Relaxed crystal structures

SmRh4B4 (P42/nmc), relaxed in r2SCAN:
{"group": "P4_2/nmc", "origin": 2, "cell": {"a": 5.329, "c": 7.467}, "sites": [["Sm", "2a", 0.75, 0.25, 0.75], ["Rh", "8g", 0.25, 0.5013, 0.6059], ["B", "8g", 0.25, 0.0802, 0.9017]]}
